Relaxed structures from a DFT study of atomic B adsorbed on Al/Sc-terminated Al3Sc(111)

They can include metastable forms and reference structures, such as a clean host or a free molecule. Learned potentials proposed many of the starting structures, and made any amorphous part.

A slab (Al48BSc16), relaxed in rev-vdW-DF2 with the first 32 atoms held:
65
Lattice="11.5808 0 0 -5.7904 10.0292 0 0 0 22.5" pbc="T T F"
Sc 0 0 6
Al 2.895 0 6
Sc 5.79 0 6
Al 8.686 0 6
Al -1.448 2.507 6
Al 1.448 2.507 6
Al 4.343 2.507 6
Al 7.238 2.507 6
Sc -2.895 5.015 6
Al 0 5.015 6
Sc 2.895 5.015 6
Al 5.79 5.015 6
Al -4.343 7.522 6
Al -1.448 7.522 6
Al 1.448 7.522 6
Al 4.343 7.522 6
Al 1.448 0.836 8.364
Al 4.343 0.836 8.364
Al 7.238 0.836 8.364
Al 10.133 0.836 8.364
Sc 0 3.343 8.364
Al 2.895 3.343 8.364
Sc 5.79 3.343 8.364
Al 8.686 3.343 8.364
Al -1.448 5.85 8.364
Al 1.448 5.85 8.364
Al 4.343 5.85 8.364
Al 7.238 5.85 8.364
Sc -2.895 8.358 8.364
Al 0 8.358 8.364
Sc 2.895 8.358 8.364
Al 5.79 8.358 8.364
Sc 8.683 1.665 10.69
Sc 0.005 6.692 10.69
Sc 5.782 6.691 10.694
Al -0.017 1.69 10.758
Al 5.802 1.686 10.752
Al -1.415 4.16 10.776
Al 1.422 4.184 10.758
Al 4.358 4.184 10.757
Al 7.199 4.162 10.778
Al -2.898 6.728 10.778
Al 2.892 6.714 10.787
Al -4.339 9.177 10.757
Al -1.456 9.176 10.753
Al 1.462 9.186 10.781
Al 4.316 9.183 10.786
Sc 2.891 1.673 10.864
Sc 8.682 5.018 13.04
Sc 0.057 0.035 13.093
Sc 5.723 0.039 13.093
Sc 2.892 4.948 13.091
Al 1.122 2.694 13.205
Al 4.664 2.702 13.212
Al 1.472 7.547 13.24
Al 4.306 7.543 13.249
Al -2.901 9.652 13.217
Al 2.888 9.995 13.24
Al 7.313 2.499 13.252
Al 10.059 2.51 13.252
Al -0.037 5.075 13.252
Al 5.81 5.086 13.269
Al -1.4 7.462 13.253
Al 7.185 7.469 13.267
B 2.898 1.668 13.522

A slab (Al48BSc16), relaxed in rev-vdW-DF2 with the first 32 atoms held:
65
Lattice="11.5808 0 0 -5.7904 10.0292 0 0 0 22.5" pbc="T T F"
Sc 0 0 6
Al 2.895 0 6
Sc 5.79 0 6
Al 8.686 0 6
Al -1.448 2.507 6
Al 1.448 2.507 6
Al 4.343 2.507 6
Al 7.238 2.507 6
Sc -2.895 5.015 6
Al 0 5.015 6
Sc 2.895 5.015 6
Al 5.79 5.015 6
Al -4.343 7.522 6
Al -1.448 7.522 6
Al 1.448 7.522 6
Al 4.343 7.522 6
Al 1.448 0.836 8.364
Al 4.343 0.836 8.364
Al 7.238 0.836 8.364
Al 10.133 0.836 8.364
Sc 0 3.343 8.364
Al 2.895 3.343 8.364
Sc 5.79 3.343 8.364
Al 8.686 3.343 8.364
Al -1.448 5.85 8.364
Al 1.448 5.85 8.364
Al 4.343 5.85 8.364
Al 7.238 5.85 8.364
Sc -2.895 8.358 8.364
Al 0 8.358 8.364
Sc 2.895 8.358 8.364
Al 5.79 8.358 8.364
Al 5.801 1.736 10.741
Sc 8.684 1.66 10.711
Al 4.397 4.166 10.735
Al 7.236 4.181 10.727
Sc -0.01 6.683 10.699
Sc 5.786 6.696 10.707
Al -0.012 1.674 10.766
Al -1.417 4.152 10.775
Al 1.404 4.15 10.774
Al -2.904 6.732 10.775
Al 2.881 6.678 10.801
Al -4.349 9.19 10.765
Al -1.49 9.18 10.764
Al 1.426 9.192 10.795
Al 4.276 9.159 10.757
Sc 2.939 1.7 10.898
B 4.748 2.761 12.51
Sc 8.66 5.004 13.039
Sc 5.62 0.138 13.072
Sc 2.93 4.795 13.071
Sc 5.694 9.975 13.063
Al 10.058 2.491 13.223
Al 7.127 2.572 13.159
Al 5.782 4.88 13.155
Al -0.041 5.023 13.227
Al -1.454 7.485 13.228
Al 1.436 7.525 13.233
Al 7.181 7.477 13.229
Al 1.159 2.549 13.298
Al 4.272 7.421 13.269
Al -3.004 9.765 13.282
Al 2.771 10.009 13.253
Al 3.598 2.068 14.157
